Relaxed structures: Fm-3m TiN(100) on I4/mmm Rb2HgO2(001)

9 cells of TiN(100) on 5 of Rb2HgO2(001), with [01-1] along [2-10]; the film is strained by +1.8% and +1.8% in the plane and −0.5% along its normal. The learned potential PET-MAD placed the film on the substrate, for up to three pairs of terminations. DFT then relaxed up to 6 Å on each side of the interface, with the rest of the substrate held and the rest of the film rigid, and the same atoms of each slab alone.

The interface (15 Hg, 54 N, 30 O, 30 Rb and 54 Ti atoms), relaxed in r2SCAN+rVV10:
183
Lattice="4.0872 8.1744 0 -8.1744 4.0872 0 0 0 46.08" pbc="T T F"
Rb -2.037 2.052 6.807
Rb -6.124 6.139 6.807
Rb -2.037 6.139 6.807
Rb 2.05 6.139 6.807
Rb -2.037 10.226 6.807
O -8.166 4.098 7.307
O -4.078 4.098 7.307
O 0.009 4.098 7.307
O -4.079 8.185 7.307
O 0.009 8.185 7.307
Hg 0.004 0.006 9.277
Hg -4.083 4.093 9.277
Hg 0.004 4.093 9.277
Hg -4.083 8.18 9.277
Hg 0.004 8.18 9.277
O 0 0 11.246
O -4.087 4.087 11.246
O 0 4.087 11.246
O -4.087 8.174 11.246
O 0 8.174 11.246
Rb -2.044 2.044 11.648
Rb -6.131 6.131 11.648
Rb -2.044 6.131 11.648
Rb 2.044 6.131 11.648
Rb -2.044 10.218 11.648
Rb 0 0 14.007
Rb -4.087 4.087 14.007
Rb 0 4.087 14.007
Rb -4.087 8.174 14.007
Rb 0 8.174 14.007
O -2.044 2.044 14.409
O -6.131 6.131 14.409
O -2.044 6.131 14.409
O 2.044 6.131 14.409
O -2.044 10.218 14.409
Hg -2.044 2.044 16.393
Hg -6.131 6.131 16.393
Hg -2.044 6.131 16.393
Hg 2.044 6.131 16.393
Hg -2.044 10.218 16.393
O -2.044 2.044 18.377
O -6.131 6.131 18.377
O -2.044 6.131 18.377
O 2.044 6.131 18.377
O -2.044 10.218 18.377
Rb 0 0 18.779
Rb -4.087 4.087 18.779
Rb 0 4.087 18.779
Rb -4.087 8.174 18.779
Rb 0 8.174 18.779
Rb -2.044 2.044 21.138
Rb -6.131 6.131 21.138
Rb -2.044 6.131 21.138
Rb 2.044 6.131 21.138
Rb -2.044 10.218 21.138
O -4.059 4.088 21.433
O -0.029 4.087 21.432
O -4.088 8.203 21.432
O -4.087 12.233 21.433
O 0 8.174 22.464
Hg -4.112 4.01 23.399
Hg 0.025 4.157 23.397
Hg -4.013 8.146 23.398
Hg 4.015 8.196 23.399
Hg 0.006 8.167 24.419
O 0.076 4.225 25.349
O -3.939 8.092 25.348
O -4.161 3.935 25.35
O 3.945 8.242 25.351
Rb -6.128 6.124 25.719
Rb -1.854 2.21 25.888
Rb 2.218 5.937 25.887
Rb -2.227 5.951 25.886
Rb -2.216 10.396 25.886
O 0.015 8.159 26.49
Ti 0.016 8.159 28.362
N -0.673 3.381 28.744
N -3.374 4.757 28.744
N -6.111 6.112 28.721
N 0.707 6.11 28.739
N -2.027 7.469 28.739
N -4.756 8.849 28.744
N 2.065 8.844 28.739
N -0.668 10.202 28.738
N -3.38 11.55 28.744
Ti 0.033 1.329 28.924
Ti -2.725 2.715 28.94
Ti -5.415 4.082 28.924
Ti 1.368 4.056 28.925
Ti -1.322 5.423 28.938
Ti -4.082 6.809 28.925
Ti 2.752 6.814 28.939
Ti -2.714 9.498 28.939
N 0.019 8.157 30.827
N 0.009 1.338 30.864
N -2.71 2.71 30.873
Ti -0.653 3.377 30.917
N -5.423 4.058 30.864
N 1.375 4.08 30.864
Ti -3.395 4.762 30.917
N -1.338 5.428 30.872
Ti -6.111 6.112 30.912
Ti 0.681 6.187 30.9
N -4.057 6.801 30.864
N 2.748 6.799 30.873
Ti -1.95 7.494 30.9
Ti -4.76 8.829 30.917
Ti 1.989 8.818 30.9
N -2.708 9.514 30.873
Ti -0.643 10.126 30.9
Ti -3.375 11.571 30.917
Ti -2.703 2.71 32.948
Ti -1.343 5.429 32.948
Ti 2.748 6.793 32.948
Ti -2.708 9.521 32.948
Ti 0.027 1.345 32.952
N -0.66 3.387 32.992
Ti -5.429 4.075 32.952
Ti 1.383 4.063 32.952
N -3.386 4.752 32.991
N -6.11 6.113 32.995
N 0.7 6.118 32.984
Ti -4.073 6.794 32.952
N -2.018 7.477 32.984
Ti 0.02 8.156 33.001
N -4.75 8.837 32.992
N 2.058 8.836 32.984
N -0.659 10.195 32.984
N -3.384 11.564 32.991
N 0.023 1.344 35.042
N -2.702 2.706 35.042
N -5.427 4.069 35.042
N 1.385 4.069 35.042
N -1.34 5.431 35.042
N -4.065 6.794 35.042
N 2.747 6.794 35.042
N 0.023 8.156 35.042
N -2.702 9.518 35.042
Ti -0.661 3.389 35.069
Ti -3.386 4.752 35.069
Ti -6.111 6.114 35.069
Ti 0.701 6.114 35.069
Ti -2.024 7.477 35.069
Ti -4.749 8.839 35.069
Ti 2.063 8.839 35.069
Ti -0.662 10.201 35.069
Ti -3.386 11.564 35.069
Ti 0.021 1.344 37.138
Ti -2.704 2.707 37.138
Ti -5.429 4.069 37.138
Ti 1.383 4.069 37.138
Ti -1.341 5.431 37.138
Ti -4.066 6.794 37.138
Ti 2.746 6.794 37.138
Ti 0.021 8.156 37.138
Ti -2.704 9.519 37.138
N -0.658 3.387 37.158
N -3.383 4.75 37.158
N -6.108 6.112 37.158
N 0.704 6.112 37.158
N -2.021 7.474 37.158
N -4.746 8.837 37.158
N 2.066 8.837 37.158
N -0.658 10.199 37.158
N -3.383 11.561 37.158
Ti -0.659 3.387 39.122
Ti -3.384 4.75 39.122
Ti -6.108 6.112 39.122
Ti 0.704 6.112 39.122
Ti -2.021 7.475 39.122
Ti -4.746 8.837 39.122
Ti 2.066 8.837 39.122
Ti -0.659 10.199 39.122
Ti -3.383 11.562 39.122
N 0.023 1.345 39.286
N -2.701 2.708 39.286
N -5.426 4.07 39.286
N 1.386 4.07 39.286
N -1.339 5.433 39.286
N -4.064 6.795 39.286
N 2.748 6.795 39.286
N 0.023 8.157 39.286
N -2.701 9.52 39.286

The strained slab of Fm-3m TiN(100) alone (54 N and 54 Ti atoms), relaxed in r2SCAN+rVV10:
108
Lattice="4.0872 8.1744 0 -8.1744 4.0872 0 0 0 24" pbc="T T F"
N -0.661 3.386 6.749
N -3.385 4.749 6.749
N -6.11 6.111 6.749
N 0.702 6.111 6.749
N -2.023 7.473 6.749
N -4.748 8.836 6.749
N 2.064 8.836 6.749
N -0.661 10.198 6.749
N -3.385 11.561 6.749
Ti 0.021 1.343 6.904
Ti -2.704 2.705 6.904
Ti -5.429 4.067 6.904
Ti 1.383 4.068 6.904
Ti -1.342 5.43 6.904
Ti -4.067 6.792 6.904
Ti 2.745 6.792 6.904
Ti 0.02 8.155 6.904
Ti -2.704 9.517 6.904
N 0.021 1.343 8.855
N -2.704 2.705 8.855
Ti -0.661 3.387 8.915
N -5.429 4.068 8.855
N 1.383 4.068 8.855
Ti -3.385 4.749 8.915
N -1.342 5.43 8.855
Ti -6.111 6.111 8.915
Ti 0.701 6.111 8.915
N -4.067 6.792 8.855
N 2.745 6.792 8.855
Ti -2.023 7.473 8.915
N 0.021 8.155 8.855
Ti -4.748 8.836 8.915
Ti 2.064 8.836 8.915
N -2.704 9.517 8.855
Ti -0.661 10.199 8.915
Ti -3.385 11.561 8.915
Ti 0.021 1.343 10.952
Ti -2.704 2.705 10.952
N -0.661 3.387 10.988
Ti -5.429 4.067 10.952
Ti 1.383 4.067 10.952
N -3.385 4.749 10.988
Ti -1.342 5.43 10.952
N -6.11 6.111 10.988
N 0.702 6.111 10.988
Ti -4.066 6.793 10.952
Ti 2.746 6.792 10.952
N -2.023 7.474 10.988
Ti 0.021 8.155 10.952
N -4.748 8.836 10.988
N 2.064 8.836 10.988
Ti -2.704 9.517 10.952
N -0.661 10.198 10.988
N -3.385 11.561 10.988
N 0.022 1.342 13.037
N -2.702 2.704 13.037
N -5.427 4.066 13.037
N 1.385 4.066 13.037
N -1.34 5.429 13.037
N -4.065 6.791 13.037
N 2.747 6.791 13.037
N 0.022 8.154 13.037
N -2.702 9.516 13.037
Ti -0.662 3.387 13.064
Ti -3.386 4.75 13.064
Ti -6.111 6.112 13.064
Ti 0.701 6.112 13.064
Ti -2.024 7.474 13.064
Ti -4.749 8.837 13.064
Ti 2.063 8.837 13.064
Ti -0.662 10.199 13.064
Ti -3.386 11.562 13.064
Ti 0.021 1.342 15.133
Ti -2.704 2.704 15.133
Ti -5.429 4.067 15.133
Ti 1.383 4.067 15.133
Ti -1.342 5.429 15.133
Ti -4.066 6.792 15.133
Ti 2.745 6.792 15.133
Ti 0.021 8.154 15.133
Ti -2.704 9.516 15.133
N -0.659 3.385 15.153
N -3.383 4.747 15.153
N -6.108 6.11 15.153
N 0.704 6.11 15.153
N -2.021 7.472 15.153
N -4.746 8.834 15.153
N 2.066 8.834 15.153
N -0.659 10.197 15.153
N -3.384 11.559 15.153
Ti -0.659 3.385 17.117
Ti -3.384 4.747 17.117
Ti -6.109 6.11 17.117
Ti 0.703 6.11 17.117
Ti -2.021 7.472 17.117
Ti -4.746 8.835 17.117
Ti 2.066 8.835 17.117
Ti -0.659 10.197 17.117
Ti -3.384 11.559 17.117
N 0.023 1.343 17.281
N -2.702 2.706 17.281
N -5.426 4.068 17.281
N 1.386 4.068 17.281
N -1.339 5.43 17.281
N -4.064 6.793 17.281
N 2.748 6.793 17.281
N 0.023 8.155 17.281
N -2.702 9.518 17.281
